Relaxed structures from a DFT study of these cases:
- the sublimation Ga2(tBu-dad)2H2(s) → Ga2(tBu-dad)2H2(g); molecular crystal, 2 formula units per primitive cell, an ordered model of a disordered crystal
- the sublimation 1/2 Ga2(tBu-dad)2H2(s) → GaC10H21N2(g); molecular crystal, 2 formula units per primitive cell, an ordered model of a disordered crystal
- solid Ga2(tBu-dad)2H2; molecular crystal, 2 formula units per primitive cell, an ordered model of a disordered crystal
- gaseous Ga2(tBu-dad)2H2; 2 formula units per primitive cell, an ordered model of a disordered crystal
- gaseous GaC10H21N2, the monomer of Ga2(tBu-dad)2H2; 2 formula units per primitive cell, an ordered model of a disordered crystal

They can include metastable forms, forms that only their symmetry keeps from distorting, and reference structures, such as a clean host or a free molecule. Many lattices were held, and may come from another functional.

The crystal (GaC10H21N2), relaxed in rev-vdW-DF2 with the lattice free:
{"group": "P2_1/c", "cell": {"a": 9.93, "b": 9.714, "c": 14.739, "beta": 124.75}, "sites": [["C", "4e", 0.0028, 0.7103, 0.3522], ["C", "4e", 0.175, 0.097, 0.4627], ["C", "4e", 0.184, 0.6696, 0.4122], ["C", "4e", 0.2006, 0.5468, 0.3532], ["C", "4e", 0.2483, 0.6273, 0.5303], ["C", "4e", 0.2528, 0.6602, 0.8203], ["C", "4e", 0.3194, 0.0261, 0.6606], ["C", "4e", 0.3334, 0.1106, 0.5785], ["C", "4e", 0.3623, 0.2373, 0.1124], ["C", "4e", 0.3659, 0.5821, 0.82], ["Ga", "4e", 0.4875, 0.6399, 0.0352], ["H", "4e", 0.0106, 0.21, 0.6002], ["H", "4e", 0.0482, 0.2487, 0.731], ["H", "4e", 0.0703, 0.1334, 0.4634], ["H", "4e", 0.0725, 0.1205, 0.1576], ["H", "4e", 0.1326, 0.0433, 0.8528], ["H", "4e", 0.1342, 0.68, 0.7421], ["H", "4e", 0.1516, 0.5723, 0.2668], ["H", "4e", 0.1526, 0.5106, 0.9343], ["H", "4e", 0.1743, 0.5419, 0.5292], ["H", "4e", 0.1807, 0.1596, 0.4027], ["H", "4e", 0.216, 0.0633, 0.662], ["H", "4e", 0.2413, 0.7136, 0.5761], ["H", "4e", 0.2589, 0.197, 0.1128], ["H", "4e", 0.2978, 0.5836, 0.1369], ["H", "4e", 0.3306, 0.5178, 0.3951], ["H", "4e", 0.3415, 0.535, 0.7448], ["H", "4e", 0.3724, 0.1755, 0.0537], ["H", "4e", 0.3768, 0.5927, 0.5757], ["H", "4e", 0.3847, 0.2257, 0.362], ["H", "4e", 0.4304, 0.0342, 0.7452], ["H", "4e", 0.4755, 0.2234, 0.1955], ["N", "4e", 0.2816, 0.7124, 0.9168], ["N", "4e", 0.4757, 0.0584, 0.5764]]}

A free molecule (20 C, 2 Ga, 42 H and 4 N atoms), relaxed in rev-vdW-DF2:
68
pbc="F F F"
H -3.691 -0.016 1.138
H 3.691 0.016 -1.138
H -2.9 0.53 -1.13
H 2.9 -0.53 1.13
H -2.374 -3.665 1.765
H -3.904 -2.778 1.546
H -3.581 -3.631 3.082
H -4.389 -0.709 2.997
H -3.059 0.021 3.94
H -3.837 -1.491 4.488
H -0.544 -2.717 3.27
H -1.717 -2.77 4.607
H -0.873 -1.244 4.232
H 2.374 3.665 -1.765
H 3.904 2.778 -1.546
H 3.581 3.631 -3.082
H 4.389 0.709 -2.997
H 3.059 -0.021 -3.94
H 3.837 1.491 -4.488
H 0.544 2.717 -3.27
H 1.717 2.77 -4.607
H 0.873 1.244 -4.232
H -1.45 -3.226 -0.925
H -1.989 -3.301 -2.621
H -2.91 -2.333 -1.434
H -2.675 -0.397 -3.115
H -1.6 -1.324 -4.182
H -1.051 0.232 -3.512
H 0.841 -2.426 -1.573
H 1.035 -1.051 -2.689
H 0.347 -2.596 -3.275
H 1.45 3.226 0.925
H 1.989 3.301 2.621
H 2.91 2.333 1.434
H 2.675 0.397 3.115
H 1.6 1.324 4.182
H 1.051 -0.232 3.512
H -0.841 2.426 1.573
H -1.035 1.051 2.689
H -0.347 2.596 3.275
H 0.688 -2.474 0.97
H -0.688 2.474 -0.97
C -2.695 -0.34 0.817
C 2.695 0.34 -0.817
C -2.287 -0.057 -0.445
C 2.287 0.057 0.445
N -1.872 -0.975 1.722
N 1.872 0.975 -1.722
C -3.121 -3.037 2.276
C -3.497 -0.931 3.602
C -1.329 -2.144 3.789
C 3.121 3.037 -2.276
C 3.497 0.931 -3.602
C 1.329 2.144 -3.789
C -1.901 -2.642 -1.743
C -1.627 -0.68 -3.289
C 0.385 -1.897 -2.425
C 1.901 2.642 1.743
C 1.627 0.68 3.289
C -0.385 1.897 2.425
C -2.458 -1.76 2.827
C 2.458 1.76 -2.827
C -1.031 -1.425 -2.087
C 1.031 1.425 2.087
N -0.971 -0.498 -0.884
N 0.971 0.498 0.884
Ga -0.178 -1.191 0.858
Ga 0.178 1.191 -0.858

A free molecule (20 C, 2 Ga, 42 H and 4 N atoms), relaxed in rev-vdW-DF2:
68
pbc="F F F"
H -3.697 0.038 1.116
H 3.698 -0.039 -1.116
H -2.883 0.592 -1.142
H 2.883 -0.592 1.142
H -2.491 -3.633 1.716
H -3.994 -2.695 1.518
H -3.688 -3.574 3.042
H -4.399 -0.62 2.986
H -3.043 0.049 3.937
H -3.874 -1.441 4.466
H -0.626 -2.765 3.227
H -1.794 -2.785 4.569
H -0.898 -1.289 4.2
H 2.481 3.633 -1.717
H 3.986 2.7 -1.512
H 3.683 3.578 -3.038
H 4.404 0.628 -2.981
H 3.053 -0.048 -3.934
H 3.879 1.445 -4.462
H 0.623 2.757 -3.231
H 1.795 2.783 -4.57
H 0.904 1.282 -4.204
H 1.029 -1.041 -2.7
H 0.321 -2.573 -3.296
H 0.814 -2.418 -1.592
H -1.49 -3.195 -0.96
H -2.029 -3.247 -2.656
H -2.937 -2.276 -1.461
H -1.037 0.279 -3.516
H -2.671 -0.333 -3.131
H -1.603 -1.266 -4.201
H -1.028 1.039 2.701
H -0.321 2.573 3.295
H -0.815 2.416 1.591
H 1.487 3.196 0.959
H 2.029 3.247 2.655
H 2.935 2.276 1.459
H 1.04 -0.28 3.514
H 2.672 0.335 3.13
H 1.602 1.265 4.2
H 0.641 -2.493 0.951
H -0.64 2.493 -0.952
C -2.706 -0.301 0.798
C 2.706 0.3 -0.798
C -2.285 -0.013 -0.46
C 2.285 0.012 0.459
N -1.9 -0.961 1.7
N 1.9 0.959 -1.701
C -3.214 -2.986 2.239
C -3.516 -0.882 3.588
C -1.388 -2.168 3.753
C 3.208 2.989 -2.237
C 3.521 0.886 -3.584
C 1.389 2.164 -3.756
C 0.367 -1.879 -2.442
C -1.932 -2.597 -1.773
C -1.625 -0.628 -3.303
C -0.367 1.878 2.442
C 1.93 2.597 1.772
C 1.626 0.628 3.302
C -2.507 -1.737 2.799
C 2.507 1.737 -2.799
C -1.043 -1.39 -2.105
C 1.043 1.39 2.104
N -0.975 -0.473 -0.895
N 0.975 0.473 0.894
Ga -0.203 -1.196 0.845
Ga 0.204 1.195 -0.846

A free molecule (10 C, 1 Ga, 21 H and 2 N atoms), relaxed in rev-vdW-DF2:
34
pbc="F F F"
H -1.356 -0.879 1.946
H 0.245 -2.414 0.713
H 0.712 2.111 -1.704
H -0.304 2.245 2.869
H -1.425 0.944 3.338
H -2 2.628 3.287
H -3.329 0.268 1.706
H -3.477 1.119 0.149
H -3.881 1.96 1.675
H -0.579 3.457 0.668
H -2.276 3.82 1.073
H -1.891 2.992 -0.457
H 3.411 -1.316 0.009
H 3.613 -2.754 -1.034
H 2.476 -2.796 0.335
H 0.572 -3.472 -1.296
H 1.733 -3.422 -2.646
H 0.237 -2.442 -2.71
H 2.93 0.093 -2.034
H 1.619 -0.373 -3.158
H 3.111 -1.344 -3.073
C -0.753 -0.543 1.103
C 0.108 -1.369 0.44
N -0.835 0.77 0.655
N 0.819 -0.816 -0.618
Ga 0.326 0.966 -0.78
C -1.344 1.895 2.792
C -3.194 1.238 1.206
C -1.612 3.078 0.606
C 2.884 -2.159 -0.463
C 1.034 -2.815 -2.049
C 2.393 -0.761 -2.477
C -1.739 1.728 1.314
C 1.77 -1.637 -1.388
